Relaxed structures from a DFT study of Ru2Al3 (I4/mmm); Os2Al3-type structure, in tension along [100]

They can include metastable forms, forms that only their symmetry keeps from distorting, and reference structures, such as a clean host or a free molecule. Many lattices were held, and may come from another functional.

The crystal (Ru2Al3), relaxed in r2SCAN with its tensile strain held at 1% and its other strains free:
{"group": "Immm", "cell": {"a": 3.067, "b": 3.106, "c": 14.226}, "sites": [["Al", "2a", 0, 0, 0], ["Al", "4i", 0, 0, 0.1942], ["Ru", "4i", 0, 0, 0.3939]]}

The crystal (Ru2Al3), relaxed in r2SCAN with its tensile strain held at 2.5% and its other strains free:
{"group": "Immm", "cell": {"a": 3.055, "b": 3.153, "c": 14.165}, "sites": [["Al", "2a", 0, 0, 0], ["Al", "4i", 0, 0, 0.1945], ["Ru", "4i", 0, 0, 0.3936]]}

The crystal (Ru2Al3), relaxed in r2SCAN with its tensile strain held at 5% and its other strains free:
{"group": "Immm", "cell": {"a": 3.036, "b": 3.229, "c": 14.067}, "sites": [["Al", "2a", 0, 0, 0], ["Al", "4i", 0, 0, 0.195], ["Ru", "4i", 0, 0, 0.3932]]}

The crystal (Ru2Al3), relaxed in r2SCAN with its tensile strain held at 7.5% and its other strains free:
{"group": "Immm", "cell": {"a": 3.018, "b": 3.306, "c": 13.981}, "sites": [["Al", "2a", 0, 0, 0], ["Al", "4i", 0, 0, 0.1955], ["Ru", "4i", 0, 0, 0.3928]]}

The crystal (Ru2Al3), relaxed in r2SCAN with its tensile strain held at 10% and its other strains free:
{"group": "Immm", "cell": {"a": 3.001, "b": 3.383, "c": 13.894}, "sites": [["Al", "2a", 0, 0, 0], ["Al", "4i", 0, 0, 0.1961], ["Ru", "4i", 0, 0, 0.3925]]}

The crystal (Ru2Al3), relaxed in r2SCAN with its tensile strain held at 15% and its other strains free:
{"group": "Immm", "cell": {"a": 2.938, "b": 3.537, "c": 13.732}, "sites": [["Al", "2a", 0, 0, 0], ["Al", "4i", 0, 0, 0.1965], ["Ru", "4i", 0, 0, 0.3926]]}

The crystal (Ru2Al3), relaxed in r2SCAN with its tensile strain held at 13.75% and its other strains free:
{"group": "Immm", "cell": {"a": 2.96, "b": 3.499, "c": 13.777}, "sites": [["Al", "2a", 0, 0, 0], ["Al", "4i", 0, 0, 0.1966], ["Ru", "4i", 0, 0, 0.3924]]}

The crystal (Ru2Al3), relaxed in r2SCAN with its tensile strain held at 12.5% and its other strains free:
{"group": "Immm", "cell": {"a": 2.977, "b": 3.46, "c": 13.821}, "sites": [["Al", "2a", 0, 0, 0], ["Al", "4i", 0, 0, 0.1965], ["Ru", "4i", 0, 0, 0.3923]]}

The crystal (Ru2Al3), relaxed in PBEsol with its tensile strain held at 1% and its other strains free:
{"group": "Immm", "cell": {"a": 3.066, "b": 3.105, "c": 14.211}, "sites": [["Al", "2a", 0, 0, 0], ["Al", "4i", 0, 0, 0.194], ["Ru", "4i", 0, 0, 0.3942]]}

The crystal (Ru2Al3), relaxed in PBEsol with its tensile strain held at 2.5% and its other strains free:
{"group": "Immm", "cell": {"a": 3.053, "b": 3.151, "c": 14.149}, "sites": [["Al", "2a", 0, 0, 0], ["Al", "4i", 0, 0, 0.1943], ["Ru", "4i", 0, 0, 0.3939]]}

The crystal (Ru2Al3), relaxed in PBEsol with its tensile strain held at 5% and its other strains free:
{"group": "Immm", "cell": {"a": 3.033, "b": 3.228, "c": 14.054}, "sites": [["Al", "2a", 0, 0, 0], ["Al", "4i", 0, 0, 0.1948], ["Ru", "4i", 0, 0, 0.3935]]}

The crystal (Ru2Al3), relaxed in PBEsol with its tensile strain held at 7.5% and its other strains free:
{"group": "Immm", "cell": {"a": 3.013, "b": 3.305, "c": 13.965}, "sites": [["Al", "2a", 0, 0, 0], ["Al", "4i", 0, 0, 0.1953], ["Ru", "4i", 0, 0, 0.3932]]}

The crystal (Ru2Al3), relaxed in PBEsol with its tensile strain held at 10% and its other strains free:
{"group": "Immm", "cell": {"a": 2.99, "b": 3.382, "c": 13.884}, "sites": [["Al", "2a", 0, 0, 0], ["Al", "4i", 0, 0, 0.1958], ["Ru", "4i", 0, 0, 0.393]]}

The crystal (Ru2Al3), relaxed in PBEsol with its tensile strain held at 12.5% and its other strains free:
{"group": "Immm", "cell": {"a": 2.96, "b": 3.459, "c": 13.797}, "sites": [["Al", "2a", 0, 0, 0], ["Al", "4i", 0, 0, 0.196], ["Ru", "4i", 0, 0, 0.393]]}

The crystal (Ru2Al3), relaxed in PBEsol with its tensile strain held at 15% and its other strains free:
{"group": "Immm", "cell": {"a": 2.914, "b": 3.536, "c": 13.699}, "sites": [["Al", "2a", 0, 0, 0], ["Al", "4i", 0, 0, 0.1958], ["Ru", "4i", 0, 0, 0.3936]]}

The crystal (Ru2Al3), relaxed in PBEsol with its tensile strain held at 11.25% and its other strains free:
{"group": "Immm", "cell": {"a": 2.977, "b": 3.42, "c": 13.845}, "sites": [["Al", "2a", 0, 0, 0], ["Al", "4i", 0, 0, 0.1959], ["Ru", "4i", 0, 0, 0.393]]}

The crystal (Ru2Al3), relaxed in RPBE with its tensile strain held at 1% and its other strains free:
{"group": "Immm", "cell": {"a": 3.11, "b": 3.15, "c": 14.398}, "sites": [["Al", "2a", 0, 0, 0], ["Al", "4i", 0, 0, 0.1941], ["Ru", "4i", 0, 0, 0.3938]]}

The crystal (Ru2Al3), relaxed in RPBE with its tensile strain held at 2.5% and its other strains free:
{"group": "Immm", "cell": {"a": 3.098, "b": 3.197, "c": 14.337}, "sites": [["Al", "2c", 0, 0, 0.5], ["Al", "4i", 0, 0, 0.3055], ["Ru", "4i", 0, 0, 0.1065]]}

The crystal (Ru2Al3), relaxed in RPBE with its tensile strain held at 5% and its other strains free:
{"group": "Immm", "cell": {"a": 3.078, "b": 3.275, "c": 14.237}, "sites": [["Al", "2a", 0, 0, 0], ["Al", "4i", 0, 0, 0.195], ["Ru", "4i", 0, 0, 0.393]]}

The crystal (Ru2Al3), relaxed in RPBE with its tensile strain held at 7.5% and its other strains free:
{"group": "Immm", "cell": {"a": 3.059, "b": 3.353, "c": 14.152}, "sites": [["Al", "2c", 0, 0, 0.5], ["Al", "4i", 0, 0, 0.3044], ["Ru", "4i", 0, 0, 0.1073]]}

The crystal (Ru2Al3), relaxed in RPBE with its tensile strain held at 10% and its other strains free:
{"group": "Immm", "cell": {"a": 3.039, "b": 3.431, "c": 14.066}, "sites": [["Al", "2a", 0, 0, 0], ["Al", "4i", 0, 0, 0.1961], ["Ru", "4i", 0, 0, 0.3924]]}

The crystal (Ru2Al3), relaxed in RPBE with its tensile strain held at 12.5% and its other strains free:
{"group": "Immm", "cell": {"a": 3.008, "b": 3.508, "c": 13.981}, "sites": [["Al", "2c", 0, 0, 0.5], ["Al", "4i", 0, 0, 0.3036], ["Ru", "4i", 0, 0, 0.1076]]}

The crystal (Ru2Al3), relaxed in RPBE with its tensile strain held at 11.25% and its other strains free:
{"group": "Immm", "cell": {"a": 3.022, "b": 3.469, "c": 14.028}, "sites": [["Al", "2a", 0, 0, 0], ["Al", "4i", 0, 0, 0.1962], ["Ru", "4i", 0, 0, 0.3924]]}

The crystal (Ru2Al3), relaxed in RPBE with its tensile strain held at 15% and its other strains free:
{"group": "Immm", "cell": {"a": 2.962, "b": 3.586, "c": 13.887}, "sites": [["Al", "2a", 0, 0, 0], ["Al", "4i", 0, 0, 0.1961], ["Ru", "4i", 0, 0, 0.3929]]}

The crystal (Ru2Al3), relaxed in RPBE with its tensile strain held at 13.75% and its other strains free:
{"group": "Immm", "cell": {"a": 2.985, "b": 3.547, "c": 13.933}, "sites": [["Al", "2a", 0, 0, 0], ["Al", "4i", 0, 0, 0.1962], ["Ru", "4i", 0, 0, 0.3926]]}

The crystal (Ru2Al3), relaxed in RPBE with its tensile strain held at 13.13% and its other strains free:
{"group": "Immm", "cell": {"a": 2.995, "b": 3.528, "c": 13.961}, "sites": [["Al", "2c", 0, 0, 0.5], ["Al", "4i", 0, 0, 0.3038], ["Ru", "4i", 0, 0, 0.1074]]}

The crystal (Ru2Al3), relaxed in RPBE with its tensile strain held at 11.93% and its other strains free:
{"group": "Immm", "cell": {"a": 3.015, "b": 3.491, "c": 14.003}, "sites": [["Al", "2a", 0, 0, 0], ["Al", "4i", 0, 0, 0.1963], ["Ru", "4i", 0, 0, 0.3924]]}
